Relaxed point defects in AgAl2LiZn3MgO8 (P2)

Each is one defect in a periodic cell, named by the atoms that it adds and removes. Nearby atoms may have rearranged, and its site needn't be the most stable one. Unless it was free, the lattice is the bulk crystal's, which may come from another functional.

One interstitial Mg atom (Ag5Al10Li5Mg6O40Zn15, charge +2), loosely relaxed in r2SCAN:
81
Lattice="0.0019 -8.4773 -4.6786 4.6813 0 -9.3509 9.3529 0 4.6911" pbc="T T T"
Zn 4.874 -6.33 -11.662
O 6.096 -7.434 -10.696
O 8.265 -5.259 -10.451
O 5.717 -3.317 -10.36
O 3.704 -5.327 -10.315
Ag 13.904 -8.424 -9.289
Zn 7.007 -6.313 -9.349
Al 4.696 -4.276 -9.28
Mg 6.987 -2.232 -9.323
O 10.328 -5.335 -8.381
O 5.753 -5.247 -8.254
O 3.624 -3.295 -8.266
O 8.282 -3.341 -8.334
O 7.939 -7.438 -8.015
O 6.008 -1.139 -8.013
O 3.349 -7.424 -7.883
O 12.607 -7.078 -7.929
Zn 9.265 -2.264 -7.055
Al 11.7 -8.326 -6.995
Zn 4.723 -6.33 -6.957
Zn 9.152 -6.335 -7.038
Mg 11.692 -5.154 -7.001
Li 2.351 -4.289 -6.955
Li 6.968 -4.266 -6.981
Li 11.727 -2.599 -6.989
Zn 4.658 -2.169 -6.976
Al 7.009 -0.056 -7.043
O 10.8 -7.049 -6.1
O 7.937 -1.228 -6.103
O 12.613 -1.241 -6.051
O 3.259 -1.025 -6.063
O 1.342 -7.394 -6.035
O 6.091 -7.4 -6.013
O 10.543 -3.409 -5.794
O 3.629 -5.244 -5.723
O 8.294 -5.203 -5.706
O 5.706 -3.264 -5.709
Ag 9.464 -8.372 -4.769
Zn 2.349 -6.326 -4.699
Al 4.663 -4.254 -4.68
Al 9.404 -4.278 -4.684
Mg 2.343 -2.152 -4.698
Mg 7.016 -2.227 -4.671
Ag 9.325 -0.15 -4.733
Zn 7.011 -6.309 -4.647
Ag 4.726 -0.14 -4.606
Zn 11.746 -6.352 -4.451
Mg 11.698 -2.188 -4.526
O 3.598 -3.27 -3.668
O 8.405 -3.223 -3.691
O 1.072 -5.22 -3.641
O 5.727 -5.215 -3.631
O 10.425 -5.211 -3.58
O 3.286 -7.407 -3.333
O 8.004 -7.395 -3.302
O 1.366 -1.127 -3.319
O 10.769 -1.022 -3.259
O 6.099 -1.242 -3.237
Zn 4.635 -6.313 -2.397
Li 2.363 -4.268 -2.371
Li 7.01 -4.265 -2.387
Zn 9.358 -6.314 -2.327
Zn 4.637 -2.245 -2.34
Zn 9.391 -2.184 -2.331
Al 2.329 -0.052 -2.285
Al 7.017 -0.064 -2.312
O 6.009 -7.427 -1.466
O 3.253 -1.216 -1.345
O 8.023 -1.144 -1.337
O 8.296 -5.192 -1.075
O 5.711 -3.336 -1.061
O 10.368 -3.236 -0.977
Zn 6.975 -6.339 -0.207
Al 4.629 -4.3 -0.056
Mg 7.027 -2.27 -0.119
Al 9.345 -4.271 0.025
Ag 4.7 -0.11 0.017
O 8.202 -3.42 1.146
O 6.136 -1.305 1.384
Al 7.027 -0.049 2.299
Zn 9.48 -2.223 2.372

One interstitial Al atom (Ag5Al11Li5Mg5O40Zn15, charge +3), loosely relaxed in r2SCAN:
81
Lattice="0.0019 -8.4773 -4.6786 4.6813 0 -9.3509 9.3529 0 4.6911" pbc="T T T"
Zn 4.796 -6.246 -11.771
Al 6.979 -8.429 -11.695
O 6.041 -7.258 -10.75
O 5.758 -3.283 -10.424
O 8.467 -5.283 -10.282
Ag 4.644 -8.43 -9.376
Zn 6.98 -6.176 -9.372
Al 4.581 -4.157 -9.436
Mg 6.993 -2.157 -9.363
Ag 9.262 -8.208 -9.275
O 5.56 -5.223 -8.429
O 8.235 -3.267 -8.321
O 3.591 -3.23 -8.313
O 3.269 -7.26 -7.983
O 12.657 -7.286 -7.979
O 10.556 -4.787 -7.999
O 6.037 -1.102 -7.981
O 7.878 -7.184 -7.909
Li 11.696 -5.965 -7.16
Al 11.602 -3.554 -7.061
Al 11.689 -8.463 -6.99
Al 2.371 -8.432 -7.008
Al 6.945 -8.392 -7.012
Zn 4.657 -6.228 -6.999
Li 2.333 -4.219 -6.976
Li 6.92 -4.244 -7.005
Zn 4.687 -2.204 -6.997
Zn 9.102 -2.117 -7.02
Zn 9.226 -6.201 -6.943
O 1.347 -7.333 -6.059
O 10.792 -7.174 -6.116
O 12.639 -1.393 -6.085
O 3.274 -1.123 -6.075
O 5.975 -7.324 -5.993
O 12.718 -4.84 -5.985
O 7.915 -1.043 -5.991
O 3.61 -5.169 -5.717
O 8.256 -5.148 -5.661
O 5.723 -3.253 -5.695
O 10.42 -3.193 -5.715
Zn 2.361 -6.282 -4.702
Al 4.682 -4.239 -4.652
Mg 2.37 -2.193 -4.693
Zn 6.994 -6.31 -4.627
Zn 11.639 -6.224 -4.576
Al 9.31 -4.171 -4.645
Mg 6.958 -2.123 -4.647
Mg 11.652 -2.115 -4.531
O 1.056 -5.154 -3.678
O 5.729 -5.22 -3.599
O 10.368 -5.135 -3.611
O 3.623 -3.264 -3.623
O 8.29 -3.167 -3.641
O 7.968 -7.485 -3.306
O 3.301 -7.34 -3.313
O 1.455 -1.087 -3.34
O 6.022 -1.067 -3.287
O 10.687 -1.017 -3.297
Zn 9.355 -6.329 -2.414
Li 2.417 -4.249 -2.351
Li 6.97 -4.227 -2.386
Zn 9.334 -2.118 -2.352
Zn 4.697 -6.315 -2.338
Zn 4.644 -2.159 -2.349
O 6.063 -7.574 -1.463
O 7.973 -1.01 -1.411
O 3.298 -1.082 -1.343
O 8.301 -5.209 -1.097
O 5.726 -3.255 -1.078
O 10.342 -3.182 -1.02
Zn 7.272 -6.615 -0.34
Mg 7.047 -2.168 -0.204
Ag 9.454 -0.008 -0.063
Al 9.341 -4.231 -0.038
Al 4.734 -4.168 0.057
Ag 4.756 -0.098 0.138
O 8.248 -3.255 1.048
O 6.158 -1.578 1.454
Zn 9.541 -2.161 2.312
Al 7.04 -0.228 2.268
Ag 9.321 -0.095 4.595

One interstitial Al atom (Ag5Al11Li5Mg5O40Zn15, charge +2, atomic moments summing to 0.5 μB), loosely relaxed in r2SCAN:
81
Lattice="0.0019 -8.4773 -4.6786 4.6813 0 -9.3509 9.3529 0 4.6911" pbc="T T T"
Zn 4.799 -6.249 -11.767
Al 6.981 -8.43 -11.699
O 6.053 -7.26 -10.748
O 5.762 -3.282 -10.425
O 8.462 -5.27 -10.29
Ag 4.646 -8.421 -9.377
Zn 6.985 -6.18 -9.372
Al 4.58 -4.153 -9.44
Mg 6.996 -2.158 -9.365
Ag 9.272 -8.244 -9.278
O 5.564 -5.21 -8.428
O 8.233 -3.273 -8.322
O 3.59 -3.233 -8.311
O 3.274 -7.26 -7.977
O 12.661 -7.278 -7.961
O 10.559 -4.772 -7.991
O 6.044 -1.106 -7.986
O 7.875 -7.188 -7.914
Li 11.695 -5.956 -7.154
Al 11.607 -3.536 -7.056
Al 11.695 -8.46 -6.984
Al 2.374 -8.436 -7.009
Al 6.945 -8.394 -7.015
Zn 4.659 -6.225 -7.003
Li 2.33 -4.221 -6.98
Li 6.924 -4.242 -7.007
Zn 4.687 -2.195 -7.002
Zn 9.104 -2.114 -7.023
Zn 9.223 -6.211 -6.942
O 1.356 -7.336 -6.061
O 10.792 -7.17 -6.116
O 12.631 -1.409 -6.093
O 3.273 -1.13 -6.071
O 5.974 -7.321 -6.002
O 12.712 -4.821 -5.985
O 7.904 -1.052 -5.992
O 3.606 -5.162 -5.72
O 8.252 -5.143 -5.663
O 5.721 -3.253 -5.7
O 10.412 -3.188 -5.706
Ag 9.452 -8.459 -4.739
Zn 2.356 -6.284 -4.704
Al 4.68 -4.237 -4.656
Mg 2.369 -2.197 -4.694
Zn 6.99 -6.317 -4.628
Zn 11.64 -6.225 -4.573
Al 9.308 -4.174 -4.641
Mg 6.955 -2.128 -4.648
Mg 11.656 -2.11 -4.529
O 1.061 -5.146 -3.673
O 5.728 -5.212 -3.603
O 10.367 -5.132 -3.605
O 3.624 -3.264 -3.623
O 8.285 -3.17 -3.638
O 7.963 -7.487 -3.309
O 3.296 -7.334 -3.315
O 1.462 -1.091 -3.344
O 6.022 -1.075 -3.287
O 10.692 -1.027 -3.281
Zn 9.351 -6.341 -2.405
Li 2.416 -4.248 -2.351
Li 6.972 -4.235 -2.386
Zn 4.7 -6.32 -2.339
Zn 4.646 -2.16 -2.346
Zn 9.333 -2.12 -2.346
O 6.053 -7.573 -1.483
O 7.971 -1.016 -1.414
O 3.3 -1.088 -1.344
O 8.299 -5.2 -1.102
O 5.729 -3.26 -1.08
O 10.346 -3.188 -1.02
Zn 7.269 -6.622 -0.339
Mg 7.046 -2.169 -0.204
Al 9.341 -4.235 -0.038
Al 4.738 -4.171 0.058
Ag 4.76 -0.098 0.141
O 8.253 -3.254 1.042
O 6.162 -1.595 1.456
Zn 9.539 -2.152 2.312
Al 7.035 -0.232 2.264
Ag 9.307 -0.079 4.605

O in place of one Li atom (Ag5Al10Li4Mg5O41Zn15, charge -1), loosely relaxed in r2SCAN:
80
Lattice="0.0019 -8.4773 -4.6786 4.6813 0 -9.3509 9.3529 0 4.6911" pbc="T T T"
Al 7.045 -8.444 -11.673
Zn 4.652 -6.264 -11.539
O 6.084 -7.314 -10.719
O 8.465 -5.301 -10.258
O 5.547 -3.069 -10.2
Zn 7.04 -6.222 -9.376
Ag 13.99 -8.461 -9.323
Ag 9.376 -8.43 -9.331
Al 4.619 -4.196 -9.272
Al 9.408 -4.218 -9.29
Mg 7.016 -2.186 -9.344
O 5.729 -5.195 -8.314
O 8.33 -3.232 -8.289
O 10.469 -5.143 -8.208
O 3.556 -3.267 -8.203
O 3.325 -7.387 -7.99
O 6.093 -1.089 -7.961
O 7.983 -7.296 -7.944
O 12.64 -7.3 -7.884
Zn 4.727 -6.329 -7.068
Al 7.051 -8.462 -7.012
Al 11.678 -8.464 -6.965
Zn 9.381 -6.265 -7.003
Li 2.322 -4.266 -6.968
Li 7.057 -4.251 -7.028
Li 11.7 -4.204 -6.955
Zn 4.702 -2.162 -7.007
Zn 9.368 -2.164 -6.977
O 1.389 -7.417 -6.136
O 6.088 -7.339 -6.041
O 10.717 -7.336 -6.003
O 3.263 -1.147 -6.046
O 7.979 -1.107 -6.025
O 3.709 -5.226 -5.771
O 5.832 -3.281 -5.793
O 8.332 -5.199 -5.702
O 10.402 -3.229 -5.656
O 12.916 -5.175 -5.617
Zn 2.58 -6.488 -4.832
Zn 7.057 -6.292 -4.663
Al 4.766 -4.232 -4.745
Mg 2.349 -2.257 -4.66
Mg 7.031 -2.172 -4.677
Ag 4.712 -0.091 -4.71
Zn 11.656 -6.296 -4.603
Al 9.359 -4.229 -4.637
Mg 11.695 -2.162 -4.614
O 0.89 -5.778 -4.171
O 3.824 -3.128 -3.809
O 5.762 -5.204 -3.65
O 10.382 -5.204 -3.567
O 8.303 -3.243 -3.622
O 3.372 -7.35 -3.272
O 7.983 -7.323 -3.257
O 1.389 -1.2 -3.331
O 6.11 -1.122 -3.29
O 10.725 -1.118 -3.254
O 1.022 -4.688 -3.067
Al 2.344 -0.07 -2.395
Al 7.012 -8.452 -2.304
Zn 4.692 -6.212 -2.327
Li 7.002 -4.22 -2.321
Zn 4.685 -2.233 -2.349
Zn 9.359 -2.214 -2.291
Zn 9.332 -6.26 -2.244
O 6.082 -7.299 -1.352
O 3.287 -1.172 -1.394
O 7.974 -1.127 -1.361
O 8.219 -5.129 -1.057
O 10.392 -3.294 -0.994
O 5.732 -3.227 -1.006
Ag 4.67 -0.055 -0.054
Zn 7.023 -6.256 0.047
Mg 7.003 -2.14 0.012
Al 9.325 -4.244 0.059
Ag 9.34 -0.022 0.059
O 8.235 -3.23 1.041
O 6.057 -1.094 1.394
Zn 9.338 -2.23 2.353
O 7.926 -1.13 3.331

O in place of one Li atom (Ag5Al10Li4Mg5O41Zn15, charge -3), relaxed in r2SCAN:
80
Lattice="0.0019 -8.4773 -4.6786 4.6813 0 -9.3509 9.3529 0 4.6911" pbc="T T T"
Zn 4.56 -6.398 -11.617
O 6.043 -7.352 -10.697
O 5.603 -3.155 -10.249
O 8.468 -5.317 -10.128
Ag 9.294 -8.432 -9.489
Zn 7.062 -6.34 -9.341
Zn 11.683 -6.333 -9.325
Al 4.633 -4.256 -9.327
Mg 7.019 -2.213 -9.333
Al 9.442 -4.203 -9.25
O 5.73 -5.273 -8.388
O 3.543 -3.29 -8.323
O 8.344 -3.23 -8.265
O 10.544 -5.112 -8.188
O 3.352 -7.448 -8.02
O 6.005 -1.149 -7.981
O 12.518 -7.483 -7.915
O 8.132 -7.254 -7.89
Zn 4.736 -6.348 -7.074
Li 7.065 -4.352 -7.065
Zn 9.491 -6.226 -6.953
Zn 4.664 -2.292 -6.98
Al 6.954 -0.03 -7.002
Al 7.197 -8.372 -6.923
Li 11.729 -4.197 -6.935
Zn 9.299 -2.129 -6.925
O 1.425 -7.333 -6.13
O 3.12 -1.351 -6.082
O 6.166 -7.267 -6.02
O 3.674 -5.216 -5.972
O 5.828 -3.506 -5.951
O 7.819 -1.198 -5.992
O 10.713 -7.407 -5.948
O 8.37 -5.207 -5.693
O 12.922 -5.239 -5.671
O 10.383 -3.21 -5.65
Ag 4.635 -0.174 -4.833
Ag 4.719 -8.283 -4.657
Al 4.615 -4.225 -4.73
Zn 11.664 -6.324 -4.579
Zn 7.039 -6.204 -4.61
Zn 2.329 -6.058 -4.63
Al 9.322 -4.187 -4.624
Mg 6.716 -2.254 -4.634
Mg 11.67 -2.128 -4.626
Mg 2.494 -2.57 -4.448
O 4.501 -2.513 -4.092
O 0.569 -5.62 -3.851
O 5.737 -5.156 -3.656
O 3.098 -4.458 -3.679
O 10.368 -5.187 -3.59
O 8.212 -3.246 -3.621
O 3.219 -7.391 -3.299
O 7.98 -7.35 -3.286
O 10.586 -1.164 -3.29
O 1.53 -1.303 -3.227
O 6.255 -0.92 -3.233
Zn 4.21 -5.821 -2.546
Al 6.979 -8.435 -2.3
Zn 9.329 -6.278 -2.271
Li 6.905 -4.262 -2.346
Li 11.688 -4.256 -2.334
Zn 9.3 -2.264 -2.265
Zn 4.837 -2.013 -2.279
Al 11.575 -0.128 -2.258
Al 2.396 -0.05 -2.316
O 6.062 -7.301 -1.357
O 3.351 -1.127 -1.289
O 8.037 -1.085 -1.243
O 8.137 -5.145 -1.146
O 10.348 -3.347 -0.956
O 5.747 -3.192 -0.972
Ag 9.368 -8.359 -0.012
Al 9.205 -4.302 -0.005
Mg 7.018 -2.122 0.074
Ag 9.472 -0.121 0.24
O 8.278 -3.244 1.078
O 6.024 -1.111 1.425
Zn 9.362 -2.209 2.39
O 7.935 -1.119 3.32

O in place of one Li atom (Ag5Al10Li4Mg5O41Zn15, charge -2, atomic moments summing to 0.9 μB), loosely relaxed in r2SCAN:
80
Lattice="0.0019 -8.4773 -4.6786 4.6813 0 -9.3509 9.3529 0 4.6911" pbc="T T T"
Zn 4.583 -6.391 -11.635
O 5.976 -7.413 -10.643
O 5.577 -3.133 -10.237
O 8.434 -5.316 -10.146
Ag 9.369 -8.387 -9.435
Zn 7.017 -6.314 -9.351
Al 4.623 -4.252 -9.321
Mg 7.007 -2.207 -9.33
Al 9.413 -4.223 -9.242
O 5.722 -5.239 -8.346
O 3.536 -3.287 -8.305
O 8.327 -3.233 -8.263
O 10.515 -5.14 -8.196
O 3.39 -7.492 -8.056
O 12.532 -7.451 -7.955
O 6.023 -1.13 -7.972
O 8.07 -7.284 -7.913
Zn 4.713 -6.363 -7.082
Zn 9.433 -6.243 -6.975
Li 7.022 -4.307 -7.038
Zn 4.66 -2.255 -7.026
Zn 9.341 -2.15 -6.957
Al 6.962 -0.007 -6.989
Al 7.158 -8.418 -6.945
Li 11.728 -4.243 -6.943
O 1.468 -7.293 -6.123
O 3.152 -1.277 -6.077
O 10.704 -7.387 -5.986
O 6.125 -7.32 -6.033
O 7.912 -1.147 -6.021
O 3.696 -5.21 -5.935
O 5.795 -3.378 -5.855
O 12.943 -5.253 -5.673
O 8.34 -5.2 -5.706
O 10.406 -3.236 -5.672
Ag 4.725 -0.424 -4.767
Al 4.612 -4.193 -4.712
Mg 6.955 -2.254 -4.678
Ag 4.67 -8.28 -4.615
Zn 11.696 -6.362 -4.601
Zn 7.014 -6.218 -4.639
Zn 2.361 -6.046 -4.631
Al 9.366 -4.234 -4.647
Mg 11.67 -2.136 -4.639
Mg 2.353 -2.511 -4.465
O 4.25 -2.504 -3.97
O 0.65 -5.577 -3.825
O 5.752 -5.114 -3.664
O 3.11 -4.384 -3.652
O 10.399 -5.231 -3.61
O 8.29 -3.275 -3.624
O 3.197 -7.319 -3.262
O 7.973 -7.331 -3.303
O 10.617 -1.168 -3.284
O 6.262 -1.044 -3.257
O 1.457 -1.252 -3.213
Zn 4.383 -5.923 -2.477
Al 6.961 -8.41 -2.328
Zn 9.34 -6.291 -2.284
Li 6.95 -4.266 -2.344
Li 11.687 -4.283 -2.345
Zn 9.323 -2.261 -2.268
Al 11.59 -0.085 -2.289
Al 2.395 -0.037 -2.323
Zn 4.813 -2.053 -2.189
O 5.999 -7.238 -1.452
O 3.333 -1.118 -1.283
O 8.018 -1.118 -1.271
O 8.155 -5.174 -1.132
O 10.342 -3.355 -0.969
O 5.748 -3.226 -0.956
Ag 9.394 -8.352 -0.037
Zn 6.966 -6.332 -0.002
Al 9.21 -4.314 0.001
Mg 7.027 -2.144 0.077
Ag 9.442 -0.087 0.179
O 8.282 -3.258 1.085
O 6.033 -1.104 1.397
Zn 9.32 -2.19 2.412
O 7.903 -1.071 3.332

O in place of one Ag atom (Ag4Al10Li5Mg5O41Zn15, charge -1), loosely relaxed in r2SCAN:
80
Lattice="0.0019 -8.4773 -4.6786 4.6813 0 -9.3509 9.3529 0 4.6911" pbc="T T T"
Al 6.988 -8.456 -11.709
Zn 4.674 -6.319 -11.735
O 6.072 -7.303 -10.721
O 8.32 -5.18 -10.366
O 5.814 -3.32 -10.373
Zn 7.036 -6.284 -9.334
Al 4.703 -4.25 -9.349
Al 9.363 -4.217 -9.306
Mg 7.004 -2.136 -9.326
O 5.738 -5.216 -8.28
O 10.417 -5.185 -8.263
O 3.652 -3.269 -8.322
O 8.304 -3.234 -8.28
O 3.308 -7.343 -7.962
O 12.662 -7.323 -7.964
O 6.055 -1.077 -8.013
O 7.988 -7.337 -7.942
Zn 4.724 -2.129 -7.082
Al 7.025 -8.469 -6.98
Al 11.726 -8.462 -7.025
Zn 4.681 -6.291 -6.997
Zn 9.374 -6.277 -6.985
Li 2.348 -4.273 -7.019
Li 7.018 -4.25 -6.991
Li 11.723 -4.233 -6.971
Zn 9.337 -2.17 -6.95
O 3.315 -1.135 -6.079
O 1.36 -7.418 -6.025
O 6.066 -7.332 -6.027
O 10.759 -7.341 -6.035
O 7.929 -1.1 -6.023
O 3.621 -5.222 -5.714
O 8.316 -5.215 -5.68
O 13.004 -5.209 -5.709
O 5.727 -3.244 -5.722
O 10.394 -3.226 -5.63
O 12.633 -0.423 -5.284
Zn 2.289 -6.353 -4.702
Zn 11.708 -6.276 -4.655
Al 4.685 -4.239 -4.696
Mg 2.39 -2.201 -4.73
Mg 7.006 -2.177 -4.662
Ag 4.693 -0.017 -4.684
Ag 9.4 -0.036 -4.659
Ag 9.363 -8.407 -4.637
Zn 7.031 -6.312 -4.621
Al 9.354 -4.241 -4.62
Mg 11.728 -2.136 -4.608
O 1.065 -5.198 -3.633
O 5.736 -5.185 -3.633
O 10.397 -5.232 -3.585
O 3.649 -3.264 -3.644
O 8.284 -3.259 -3.607
O 1.471 -1.147 -3.366
O 3.288 -7.311 -3.289
O 6.082 -1.132 -3.27
O 7.961 -7.367 -3.229
O 10.71 -1.152 -3.214
Zn 4.646 -6.241 -2.355
Zn 9.376 -6.37 -2.258
Li 2.387 -4.307 -2.328
Li 7.02 -4.263 -2.3
Zn 4.69 -2.205 -2.321
Zn 9.323 -2.197 -2.284
Al 2.337 -0.005 -2.324
Al 7.03 -8.454 -2.185
O 5.984 -7.249 -1.384
O 3.295 -1.155 -1.383
O 7.949 -1.128 -1.315
O 8.301 -5.217 -1.053
O 10.419 -3.276 -1.027
O 5.737 -3.227 -0.976
Zn 7.034 -6.315 0.026
Al 9.362 -4.269 -0.015
Ag 4.659 -0.039 0.023
Mg 7.008 -2.134 0.094
O 8.327 -3.28 1.019
O 6.028 -1.073 1.472
Zn 9.6 -2.356 2.233
O 8.001 -1.549 2.992

O in place of one Ag atom (Ag4Al10Li5Mg5O41Zn15, charge -3), loosely relaxed in r2SCAN:
80
Lattice="0.0019 -8.4773 -4.6786 4.6813 0 -9.3509 9.3529 0 4.6911" pbc="T T T"
Zn 4.718 -6.217 -11.685
Al 7.116 -8.393 -11.57
O 6.13 -7.228 -10.663
O 5.973 -3.734 -10.62
Ag 4.653 -8.367 -9.398
Zn 7.021 -6.054 -9.362
Al 4.667 -4.099 -9.344
O 4.682 -2.258 -9.317
Mg 6.742 -2.187 -9.347
Ag 9.49 -8.361 -9.193
O 5.741 -5.103 -8.252
O 10.457 -5.135 -8.287
O 8.297 -3.201 -8.319
O 3.348 -3.762 -8.074
O 12.755 -7.33 -7.984
O 7.962 -7.233 -7.965
O 3.24 -7.332 -7.933
O 6.243 -1.065 -7.779
Zn 4.653 -2.184 -7.24
Zn 4.599 -6.14 -7.061
Al 7.001 -8.397 -7.041
Al 11.797 -8.437 -7.027
Zn 9.402 -6.23 -7.014
Li 7.006 -4.158 -7.028
Li 11.737 -4.177 -6.987
Zn 9.359 -2.146 -6.979
O 6.028 -7.263 -6.097
O 10.785 -7.31 -6.07
O 1.27 -7.415 -6.028
O 3.324 -1.131 -6.049
O 8.097 -1.021 -5.896
O 8.317 -5.122 -5.758
O 12.974 -5.16 -5.726
O 5.718 -3.227 -5.738
O 10.443 -3.213 -5.662
O 3.611 -5.285 -5.594
Ag 4.539 -8.39 -4.806
Ag 9.403 -8.443 -4.659
Zn 2.268 -6.446 -4.674
Zn 7.01 -6.207 -4.747
Al 4.681 -4.205 -4.702
Al 9.364 -4.187 -4.659
Mg 2.337 -2.172 -4.697
Mg 6.99 -2.126 -4.699
Zn 11.707 -6.161 -4.625
Mg 11.978 -2.194 -4.633
O 1.035 -5.246 -3.738
O 3.653 -3.217 -3.665
O 10.25 -5.295 -3.611
O 5.779 -5.113 -3.637
O 8.301 -3.189 -3.646
O 7.888 -7.308 -3.387
O 1.363 -1.166 -3.314
O 6.045 -1.078 -3.304
O 10.863 -1.14 -3.293
O 3.357 -7.255 -3.216
Li 2.45 -4.381 -2.479
Al 6.941 -8.443 -2.407
Zn 9.398 -2.118 -2.372
Zn 9.263 -6.391 -2.277
Zn 4.765 -6.214 -2.35
Li 7.039 -4.184 -2.328
Zn 4.64 -2.142 -2.315
Al 2.252 -0.011 -2.318
Li 11.523 -4.403 -2.196
O 6.085 -7.279 -1.387
O 3.183 -1.179 -1.369
O 7.966 -1.06 -1.404
O 8.271 -5.166 -1.063
O 3.771 -5.185 -1.032
O 5.757 -3.166 -1.021
O 10.36 -3.218 -1.024
Zn 7.08 -6.314 0.048
Al 9.323 -4.213 0.009
Al 4.716 -4.15 0.025
Mg 7.047 -2.092 0.032
O 8.3 -3.228 1.048
O 5.931 -1.034 1.272
Zn 9.4 -2.226 2.572
O 7.832 -1.127 3.12

O in place of one Ag atom (Ag4Al10Li5Mg5O41Zn15, charge -2, atomic moments summing to 0.9 μB), relaxed in r2SCAN:
80
Lattice="0.0019 -8.4773 -4.6786 4.6813 0 -9.3509 9.3529 0 4.6911" pbc="T T T"
Zn 4.741 -6.361 -11.82
Al 7.177 -8.352 -11.676
O 6.179 -7.245 -10.732
O 5.806 -3.346 -10.545
Ag 4.735 -8.282 -9.361
Al 4.633 -4.176 -9.4
Mg 6.868 -2.125 -9.369
Zn 7.041 -6.163 -9.338
Ag 9.464 -8.471 -9.229
O 4.351 -2.548 -8.615
O 5.724 -5.131 -8.323
O 10.425 -5.149 -8.315
O 8.273 -3.196 -8.342
O 12.754 -7.425 -8.07
O 3.258 -7.285 -7.972
O 7.99 -7.269 -7.969
O 6.243 -0.901 -8
Zn 4.636 -6.18 -7.058
Al 2.285 -8.434 -7.027
Al 7.018 -8.401 -7.016
Al 11.78 -8.435 -7.029
Zn 9.387 -6.217 -7
Li 6.974 -4.176 -7.046
Li 11.756 -4.228 -7.032
Zn 9.341 -2.196 -6.986
Zn 4.892 -1.841 -6.931
O 6.044 -7.262 -6.085
O 10.827 -7.241 -6.105
O 1.334 -7.372 -6.012
O 3.327 -1.056 -5.985
O 8.041 -1.047 -5.985
O 13.094 -5.231 -5.907
O 8.251 -5.129 -5.775
O 3.652 -5.2 -5.665
O 5.753 -3.155 -5.691
O 10.384 -3.25 -5.68
Ag 9.418 -8.316 -4.732
Zn 2.341 -6.368 -4.687
Zn 7.024 -6.254 -4.689
Zn 11.75 -6.044 -4.651
Al 4.702 -4.172 -4.687
Al 9.311 -4.227 -4.663
Mg 2.337 -2.148 -4.687
Mg 7.046 -2.101 -4.651
Mg 11.834 -2.258 -4.597
O 12.362 -4.134 -3.779
O 1.085 -5.204 -3.708
O 3.646 -3.204 -3.657
O 10.148 -5.385 -3.646
O 5.792 -5.102 -3.633
O 8.306 -3.199 -3.622
O 7.892 -7.382 -3.326
O 3.449 -7.22 -3.277
O 6.068 -1.067 -3.294
O 10.828 -1.172 -3.236
Li 2.34 -4.264 -2.38
Zn 4.784 -6.175 -2.319
Li 7.051 -4.197 -2.323
Zn 4.662 -2.13 -2.336
Zn 9.37 -2.141 -2.32
Zn 9.261 -6.43 -2.24
Li 11.499 -4.447 -2.19
O 6.067 -7.319 -1.362
O 3.233 -1.123 -1.411
O 7.965 -1.064 -1.373
O 3.682 -5.147 -1.05
O 8.28 -5.185 -1.038
O 5.739 -3.181 -1.032
O 10.39 -3.234 -1.022
Ag 4.647 -0.013 -0.078
Zn 7.06 -6.322 0.05
Al 4.688 -4.159 0.006
Al 9.344 -4.224 0.007
Mg 7.029 -2.113 0.012
O 8.305 -3.214 1.009
O 10.716 -1.09 1.343
O 6.005 -1.117 1.368
Zn 9.353 -2.151 2.387
Al 6.985 -0.032 2.372
O 7.931 -1.164 3.277

O in place of one Mg atom (Ag5Al10Li5Mg4O41Zn15, charge -2), loosely relaxed in r2SCAN:
80
Lattice="0.0019 -8.4773 -4.6786 4.6813 0 -9.3509 9.3529 0 4.6911" pbc="T T T"
Al 7.021 -8.438 -11.702
Zn 4.689 -6.315 -11.712
O 6.03 -7.37 -10.708
O 5.759 -3.283 -10.378
O 8.337 -5.204 -10.349
Ag 9.385 -8.452 -9.369
Zn 7.031 -6.314 -9.39
Al 4.722 -4.286 -9.374
Al 9.36 -4.209 -9.315
O 3.686 -3.297 -8.355
O 5.776 -5.226 -8.308
O 10.378 -5.186 -8.253
O 8.311 -3.217 -8.298
O 7.983 -7.335 -7.97
O 12.593 -7.261 -8.001
O 6.132 -1.096 -8.038
O 3.34 -7.319 -7.935
Li 2.621 -4.369 -7.107
Zn 4.752 -2.199 -7.062
Al 7.031 -8.456 -7
Al 11.707 -8.472 -7.045
Zn 4.75 -6.307 -7.009
Zn 9.366 -6.311 -6.987
Li 11.701 -4.292 -6.981
Li 7.039 -4.249 -7.009
Zn 9.382 -2.161 -6.999
Al 2.357 -8.381 -6.909
O 3.475 -1.035 -6.303
O 10.708 -7.396 -6.056
O 7.975 -1.104 -6.061
O 6.107 -7.331 -6.021
O 1.474 -7.156 -5.968
O 12.605 -1.108 -5.949
O 13 -5.259 -5.696
O 3.777 -5.21 -5.714
O 8.314 -5.197 -5.74
O 5.795 -3.246 -5.722
O 10.417 -3.249 -5.698
Zn 11.711 -6.393 -4.688
Al 9.374 -4.253 -4.684
Mg 7.039 -2.147 -4.681
Ag 4.702 -8.425 -4.587
Zn 7.102 -6.314 -4.633
Zn 2.4 -6.094 -4.621
Al 4.748 -4.196 -4.643
Mg 11.712 -2.21 -4.627
Ag 4.534 -0.308 -4.623
O 10.415 -5.284 -3.712
O 8.326 -3.248 -3.662
O 5.841 -5.197 -3.633
O 1.032 -5.146 -3.587
O 3.761 -3.398 -3.476
O 3.3 -7.252 -3.25
O 8.055 -7.328 -3.25
O 6.107 -1.119 -3.283
O 10.737 -1.138 -3.316
Zn 4.704 -6.176 -2.354
Li 2.326 -4.098 -2.44
Zn 9.362 -2.163 -2.368
Al 7.064 -8.436 -2.298
Zn 9.391 -6.198 -2.272
Li 7.027 -4.218 -2.321
Zn 4.662 -2.181 -2.332
O 10.467 -3.89 -1.488
O 6.06 -7.287 -1.397
O 7.944 -1.114 -1.359
O 3.352 -1.06 -1.324
O 8.25 -5.132 -1.007
O 5.742 -3.223 -0.973
O 10.193 -2.619 -0.557
Ag 9.384 -8.363 -0.014
Zn 6.983 -6.211 -0.005
Al 9.368 -4.16 0.029
Mg 2.358 -2.161 -0.04
Mg 7.042 -2.171 0.054
Ag 9.459 -0.332 0.06
O 8.219 -3.323 1.144
O 6.109 -1.104 1.419
O 10.554 -0.942 1.76
Zn 9.301 -2.213 2.396
